Relaxed surfaces of LiBiO3 (C2/m)

Miller indices refer to the conventional cell with roughly a = 5.5 Å, b = 9.6 Å, c = 5.2 Å, beta = 111.5°. A slab's termination, or an adsorbate's site, needn't be the most stable one. Unless it was free, the lattice is the bulk crystal's, which may come from another functional.

A (001) slab (6 Bi, 6 Li and 18 O atoms), relaxed in r2SCAN+rVV10:
30
Lattice="5.5096 0 0 2.6926 4.8068 0 0 0 27.2355" pbc="T T F"
Li 4.451 1.806 7.379
O 5.452 0.099 7.719
O 2.515 1.835 7.724
O 5.372 3.509 7.724
Bi 1.724 0.222 8.844
Bi 7.166 3.412 8.844
O 3.506 0.126 9.945
O 6.379 1.809 9.945
O 3.438 3.535 10.022
Li 4.486 1.746 10.506
Li 3.339 3.704 11.974
O 4.395 1.902 12.448
O 1.61 0.526 12.516
O 6.957 3.659 12.516
Bi 3.398 0.421 13.618
Bi 6.174 2.048 13.618
O 2.452 1.944 14.719
O 5.308 3.617 14.719
O 5.177 0.567 14.787
Li 3.416 3.572 15.261
Li 5.086 0.723 16.73
O 3.317 3.741 17.213
O 3.193 0.66 17.291
O 6.066 2.343 17.291
Bi 2.339 2.247 18.392
Bi 5.099 3.865 18.392
O 1.547 0.634 19.511
O 4.12 2.371 19.517
O 6.893 3.767 19.511
Li 5.121 0.664 19.856

A (001) slab (10 Bi, 10 Li and 30 O atoms), relaxed in r2SCAN+rVV10 with the first 18 atoms held:
50
Lattice="5.5096 0 0 2.6926 4.8068 0 0 0 36.7431" pbc="T T F"
O 2.452 1.945 14.718
O 5.307 3.618 14.718
O 5.178 0.565 14.787
Li 3.418 3.57 15.252
Li 5.088 0.719 16.738
O 3.328 3.723 17.202
O 3.199 0.67 17.271
O 6.054 2.344 17.271
Bi 2.333 2.241 18.372
Bi 5.107 3.867 18.372
O 1.549 0.63 19.472
O 4.112 2.384 19.541
O 6.895 3.764 19.472
Li 5.169 0.582 20.005
Li 4.022 2.538 21.491
O 5.079 0.735 21.956
O 2.133 2.489 22.025
O 4.988 4.163 22.025
Li 4.451 1.806 7.379
O 5.452 0.099 7.719
O 2.515 1.835 7.724
O 5.372 3.509 7.724
Bi 1.724 0.222 8.844
Bi 7.166 3.412 8.844
O 3.506 0.126 9.945
O 6.379 1.809 9.945
O 3.438 3.535 10.022
Li 4.486 1.746 10.506
Li 3.339 3.704 11.974
O 4.395 1.902 12.448
O 1.61 0.526 12.516
O 6.957 3.659 12.516
Bi 3.398 0.421 13.618
Bi 6.174 2.048 13.618
Bi 1.349 0.879 23.125
Bi 6.776 4.059 23.125
O 3.137 0.775 24.227
O 5.993 2.448 24.227
O 3.045 4.205 24.295
Li 4.101 2.403 24.769
Li 2.954 4.361 26.237
O 4.002 2.573 26.721
O 1.241 1.175 26.799
O 6.571 4.298 26.799
Bi 3.024 1.078 27.899
Bi 5.784 2.696 27.899
O 4.805 1.202 29.024
O 2.068 2.599 29.019
O 4.924 4.273 29.019
Li 2.989 4.302 29.364
